Relaxed structures from a DFT study of Zn on Si's site next to interstitial Na in Si (Fd-3m)

They can include metastable forms, forms that only their symmetry keeps from distorting, and reference structures, such as a clean host or a free molecule. Many lattices were held, and may come from another functional. Learned potentials proposed many of the starting structures, and made any amorphous part.

A supercell with the defect (1 Na, 215 Si and 1 Zn atoms, charge -1), relaxed in r2SCAN:
217
Lattice="16.3327 0 0 0 0 16.3327 0 -16.3327 0" pbc="T T T"
Si 11.57 -15.651 0.679
Si 0.68 -15.65 0.687
Si 6.14 -15.648 0.697
Si 3.405 -12.922 0.692
Si 8.849 -12.929 0.681
Si 14.29 -12.931 0.68
Si 0.681 -10.203 0.69
Si 6.126 -10.208 0.682
Si 11.568 -10.211 0.681
Si 3.404 -7.487 0.681
Si 8.847 -7.487 0.681
Si 14.287 -7.502 0.696
Si 0.68 -4.768 0.689
Si 6.125 -4.765 0.681
Si 11.56 -4.766 0.69
Si 3.406 -2.042 0.69
Si 8.843 -2.041 0.689
Si 14.289 -2.041 0.686
Si 4.764 -14.29 2.046
Si 10.209 -14.29 2.04
Si 15.65 -14.289 2.045
Si 2.041 -11.567 2.048
Si 7.487 -11.57 2.042
Si 12.929 -11.57 2.04
Si 15.652 -8.851 2.046
Si 4.764 -8.848 2.042
Si 10.209 -8.847 2.042
Si 2.044 -6.129 2.045
Si 7.487 -6.125 2.042
Si 12.929 -6.125 2.045
Si 4.768 -3.405 2.045
Si 10.205 -3.402 2.047
Si 15.652 -3.402 2.046
Si 2.041 -0.68 2.047
Si 7.49 -0.681 2.045
Si 12.928 -0.679 2.044
Si 3.402 -15.651 3.407
Si 14.29 -15.652 3.407
Si 8.84 -15.65 3.396
Si 0.68 -12.93 3.407
Si 6.124 -12.93 3.406
Si 11.569 -12.931 3.402
Si 3.404 -10.211 3.405
Si 8.848 -10.209 3.404
Si 14.288 -10.203 3.397
Si 0.681 -7.495 3.399
Si 6.126 -7.488 3.402
Si 11.568 -7.486 3.405
Si 3.403 -4.765 3.403
Si 8.849 -4.766 3.404
Si 14.289 -4.765 3.406
Si 0.679 -2.041 3.408
Si 6.133 -2.042 3.398
Si 11.567 -2.042 3.405
Si 15.649 -11.554 4.748
Si 10.192 -0.678 4.746
Si 2.034 -14.297 4.771
Si 7.485 -14.29 4.765
Si 12.927 -14.288 4.764
Si 4.761 -11.573 4.767
Si 10.209 -11.57 4.764
Si 2.041 -8.854 4.761
Si 7.487 -8.848 4.764
Si 12.929 -8.847 4.764
Si 4.765 -6.127 4.762
Si 10.211 -6.123 4.766
Si 15.653 -6.139 4.751
Si 2.044 -3.405 4.763
Si 7.492 -3.403 4.76
Si 12.934 -3.396 4.769
Si 4.777 -0.683 4.752
Si 15.651 -0.68 4.771
Si 0.675 -15.653 6.138
Si 6.123 -15.652 6.126
Si 11.544 -15.658 6.1
Si 3.398 -12.935 6.129
Si 8.845 -12.93 6.125
Si 14.296 -12.908 6.102
Si 0.68 -10.212 6.124
Si 6.124 -10.212 6.124
Si 11.569 -10.208 6.125
Si 3.405 -7.497 6.116
Si 8.849 -7.486 6.124
Si 14.29 -7.486 6.125
Si 0.672 -4.779 6.106
Si 6.135 -4.767 6.116
Si 11.572 -4.761 6.128
Si 3.416 -2.034 6.107
Si 8.849 -2.043 6.123
Si 14.289 -2.038 6.137
Si 4.757 -14.298 7.492
Si 10.208 -14.288 7.482
Si 15.625 -14.27 7.465
Si 2.034 -11.577 7.491
Si 7.485 -11.57 7.485
Si 12.927 -11.57 7.483
Si 4.764 -8.852 7.484
Si 15.651 -8.851 7.483
Si 10.209 -8.846 7.484
Si 2.038 -6.142 7.466
Si 7.491 -6.125 7.484
Si 12.937 -6.119 7.491
Si 4.78 -3.398 7.465
Si 10.214 -3.396 7.489
Si 15.674 -3.412 7.468
Si 2.05 -0.703 7.471
Si 7.49 -0.679 7.483
Si 12.906 -0.653 7.461
Si 3.384 -15.655 8.848
Si 8.851 -15.652 8.846
Si 14.219 -15.585 8.779
Si 0.674 -12.944 8.847
Si 6.123 -12.932 8.847
Si 3.402 -10.213 8.845
Si 8.839 -10.201 8.844
Si 14.29 -10.213 8.847
Si 0.68 -7.492 8.844
Si 6.14 -7.502 8.843
Si 11.57 -7.485 8.846
Si 3.472 -4.834 8.8
Si 8.851 -4.765 8.845
Si 14.293 -4.747 8.847
Si 0.677 -2.04 8.8
Si 6.131 -2.042 8.844
Si 11.58 -2.037 8.845
Si 11.543 -12.905 8.852
Si 2.119 -3.478 10.095
Zn 15.547 -0.566 10.095
Si 2.051 -14.276 10.23
Si 7.49 -14.288 10.206
Si 12.906 -14.266 10.18
Si 4.777 -11.557 10.21
Si 10.191 -11.551 10.206
Si 15.651 -11.576 10.207
Si 2.042 -8.852 10.207
Si 7.49 -8.85 10.208
Si 12.928 -8.85 10.206
Si 4.795 -6.155 10.212
Si 10.197 -6.137 10.209
Si 15.643 -6.131 10.198
Si 7.492 -3.402 10.206
Si 12.916 -3.411 10.227
Si 4.771 -0.671 10.198
Si 10.216 -0.678 10.206
Na 0.633 -1.99 11.519
Si 11.581 -15.65 11.564
Si 0.678 -15.605 11.568
Si 6.131 -15.65 11.569
Si 3.416 -12.912 11.561
Si 8.849 -12.929 11.57
Si 14.289 -12.942 11.565
Si 0.679 -10.214 11.568
Si 6.133 -10.204 11.569
Si 11.568 -10.21 11.57
Si 3.406 -7.496 11.569
Si 8.843 -7.494 11.568
Si 14.289 -7.491 11.569
Si 0.679 -4.795 11.567
Si 6.134 -4.768 11.569
Si 11.552 -4.776 11.56
Si 3.436 -2.04 11.567
Si 8.852 -2.04 11.567
Si 14.246 -2.037 11.564
Si 4.78 -14.271 12.925
Si 10.214 -14.295 12.923
Si 15.675 -14.273 12.94
Si 2.044 -11.569 12.932
Si 7.492 -11.566 12.93
Si 12.935 -11.575 12.923
Si 4.768 -8.851 12.932
Si 10.206 -8.852 12.93
Si 15.651 -8.851 12.929
Si 2.046 -6.135 12.933
Si 7.491 -6.128 12.932
Si 12.911 -6.14 12.925
Si 4.775 -3.406 12.933
Si 10.21 -3.403 12.931
Si 7.492 -0.679 12.929
Si 12.916 -0.7 12.937
Si 15.541 -3.479 13.006
Si 2.12 -0.569 13.006
Si 8.851 -15.65 14.292
Si 14.293 -15.653 14.273
Si 0.672 -12.911 14.307
Si 6.135 -12.921 14.294
Si 11.572 -12.933 14.288
Si 3.403 -10.209 14.292
Si 8.849 -10.21 14.293
Si 14.289 -10.211 14.292
Si 0.68 -7.495 14.295
Si 6.126 -7.486 14.292
Si 11.56 -7.496 14.294
Si 3.403 -4.764 14.291
Si 8.849 -4.764 14.291
Si 0.679 -2.041 14.323
Si 6.134 -2.042 14.294
Si 11.552 -2.032 14.303
Si 3.473 -15.605 14.361
Si 14.244 -4.833 14.361
Si 12.937 -14.297 15.645
Si 10.211 -11.572 15.65
Si 2.038 -14.271 15.669
Si 7.49 -14.289 15.652
Si 4.765 -11.568 15.654
Si 15.653 -11.556 15.666
Si 2.044 -8.85 15.656
Si 12.929 -8.851 15.652
Si 7.487 -8.848 15.652
Si 15.656 -6.155 15.682
Si 4.765 -6.125 15.652
Si 10.207 -6.125 15.653
Si 2.046 -3.406 15.662
Si 7.491 -3.404 15.655
Si 12.911 -3.397 15.667
Si 4.795 -0.685 15.682
Si 10.197 -0.682 15.665
Si 15.643 -0.67 15.658
